Relaxed surfaces of Fe3Au2 (I4/mmm)

Miller indices refer to the conventional cell with roughly a = 2.9 Å, c = 17.0 Å. A slab's termination, or an adsorbate's site, needn't be the most stable one. Unless it was free, the lattice is the bulk crystal's, which may come from another functional.

A (001) slab (4 Au and 6 Fe atoms, net moment 17.9 μB), relaxed in r2SCAN:
10
Lattice="2.9934 0 0 0 2.9934 0 0 0 28.0895" pbc="T T F"
Au 0 0 7.067
Fe 1.497 1.497 8.723
Fe 0 0 10.066
Fe 1.497 1.497 11.392
Au 0 0 13.033
Au 1.497 1.497 15.057
Fe 0 0 16.698
Fe 1.497 1.497 18.024
Fe 0 0 19.366
Au 1.497 1.497 21.022

A (001) slab with F added as an adsorbate (20 Au, 1 F and 30 Fe atoms, net moment 90.3 μB), relaxed in r2SCAN with the first 25 atoms held:
51
Lattice="2.9934 5.9868 0 -5.9868 2.9934 0 0 0 28.0895" pbc="T T F"
Au 0 0 5.817
Au -2.993 2.993 5.817
Au 0 2.993 5.817
Au -2.993 5.987 5.817
Au 0 5.987 5.817
Fe -1.497 1.497 7.473
Fe -4.49 4.49 7.473
Fe -1.497 4.49 7.473
Fe 1.497 4.49 7.473
Fe -1.497 7.484 7.473
Fe 0 0 8.816
Fe -2.993 2.993 8.816
Fe 0 2.993 8.816
Fe -2.993 5.987 8.816
Fe 0 5.987 8.816
Fe -1.497 1.497 10.142
Fe -4.49 4.49 10.142
Fe -1.497 4.49 10.142
Fe 1.497 4.49 10.142
Fe -1.497 7.484 10.142
Au 0 0 11.783
Au -2.993 2.993 11.783
Au 0 2.993 11.783
Au -2.993 5.987 11.783
Au 0 5.987 11.783
Au -1.5 1.499 13.811
Au -4.487 4.49 13.811
Au -1.492 4.489 13.817
Au 1.497 4.491 13.816
Au -1.501 7.486 13.817
Fe -0.006 0.014 15.458
Fe -2.993 2.995 15.452
Fe 0.007 2.982 15.458
Fe -2.998 5.987 15.453
Fe 0.005 5.989 15.453
Fe -1.501 1.499 16.789
Fe -4.486 4.491 16.789
Fe -1.493 4.487 16.774
Fe 1.497 4.492 16.784
Fe -1.499 7.489 16.774
Fe -2.993 2.995 18.137
Fe -0.003 3.014 18.107
Fe -2.972 5.956 18.123
Fe -0.02 6.022 18.124
Fe -2.991 8.964 18.107
Au -1.578 1.51 19.763
Au -4.409 4.481 19.761
Au -1.445 4.507 19.799
Au 1.498 4.492 19.76
Au -1.548 7.472 19.798
F 0.001 1.516 21.336

A (001) slab with F added as an adsorbate (20 Au, 1 F and 30 Fe atoms, net moment 90.3 μB), relaxed in r2SCAN with the first 25 atoms held:
51
Lattice="2.9934 5.9868 0 -5.9868 2.9934 0 0 0 28.0895" pbc="T T F"
Au 0 0 5.817
Au -2.993 2.993 5.817
Au 0 2.993 5.817
Au -2.993 5.987 5.817
Au 0 5.987 5.817
Fe -1.497 1.497 7.473
Fe -4.49 4.49 7.473
Fe -1.497 4.49 7.473
Fe 1.497 4.49 7.473
Fe -1.497 7.484 7.473
Fe 0 0 8.816
Fe -2.993 2.993 8.816
Fe 0 2.993 8.816
Fe -2.993 5.987 8.816
Fe 0 5.987 8.816
Fe -1.497 1.497 10.142
Fe -4.49 4.49 10.142
Fe -1.497 4.49 10.142
Fe 1.497 4.49 10.142
Fe -1.497 7.484 10.142
Au 0 0 11.783
Au -2.993 2.993 11.783
Au 0 2.993 11.783
Au -2.993 5.987 11.783
Au 0 5.987 11.783
Au -1.496 1.498 13.812
Au -4.489 4.489 13.812
Au -1.497 4.49 13.815
Au 1.496 4.491 13.812
Au -1.497 7.482 13.812
Fe 0 0 15.456
Fe -2.996 2.989 15.453
Fe 0.004 2.991 15.453
Fe -2.998 5.989 15.453
Fe 0.002 5.991 15.453
Fe -1.494 1.496 16.783
Fe -4.491 4.487 16.783
Fe -1.497 4.49 16.776
Fe 1.498 4.493 16.783
Fe -1.5 7.485 16.783
Fe 0 0 18.1
Fe -2.978 2.983 18.126
Fe 0.01 3.009 18.126
Fe -3.003 5.971 18.126
Fe -0.016 5.997 18.126
Au -1.523 1.561 19.763
Au -4.426 4.517 19.763
Au -1.497 4.49 19.81
Au 1.432 4.463 19.763
Au -1.47 7.419 19.763
F 0 0 21.02

A (001) slab (20 Au and 30 Fe atoms, net moment 90.4 μB), relaxed in r2SCAN with the first 25 atoms held:
50
Lattice="2.9934 5.9868 0 -5.9868 2.9934 0 0 0 28.0895" pbc="T T F"
Au 0 0 5.817
Au -2.993 2.993 5.817
Au 0 2.993 5.817
Au -2.993 5.987 5.817
Au 0 5.987 5.817
Fe -1.497 1.497 7.473
Fe -4.49 4.49 7.473
Fe -1.497 4.49 7.473
Fe 1.497 4.49 7.473
Fe -1.497 7.484 7.473
Fe 0 0 8.816
Fe -2.993 2.993 8.816
Fe 0 2.993 8.816
Fe -2.993 5.987 8.816
Fe 0 5.987 8.816
Fe -1.497 1.497 10.142
Fe -4.49 4.49 10.142
Fe -1.497 4.49 10.142
Fe 1.497 4.49 10.142
Fe -1.497 7.484 10.142
Au 0 0 11.783
Au -2.993 2.993 11.783
Au 0 2.993 11.783
Au -2.993 5.987 11.783
Au 0 5.987 11.783
Au -1.497 1.499 13.817
Au -4.489 4.492 13.817
Au -1.495 4.492 13.818
Au 1.497 4.492 13.817
Au -1.497 7.485 13.818
Fe 0 0.005 15.458
Fe -2.993 2.997 15.456
Fe 0.002 2.995 15.458
Fe -2.994 5.99 15.457
Fe 0.002 5.99 15.457
Fe -1.497 1.502 16.788
Fe -4.488 4.493 16.788
Fe -1.495 4.494 16.787
Fe 1.498 4.494 16.785
Fe -1.496 7.489 16.787
Fe -5.984 2.997 18.133
Fe -2.992 2.998 18.14
Fe -0.001 3 18.133
Fe -2.989 5.988 18.135
Fe -0.001 5.996 18.135
Au -1.487 1.501 19.797
Au -4.497 4.497 19.796
Au -1.491 4.495 19.797
Au 1.498 4.496 19.788
Au -1.499 7.49 19.797
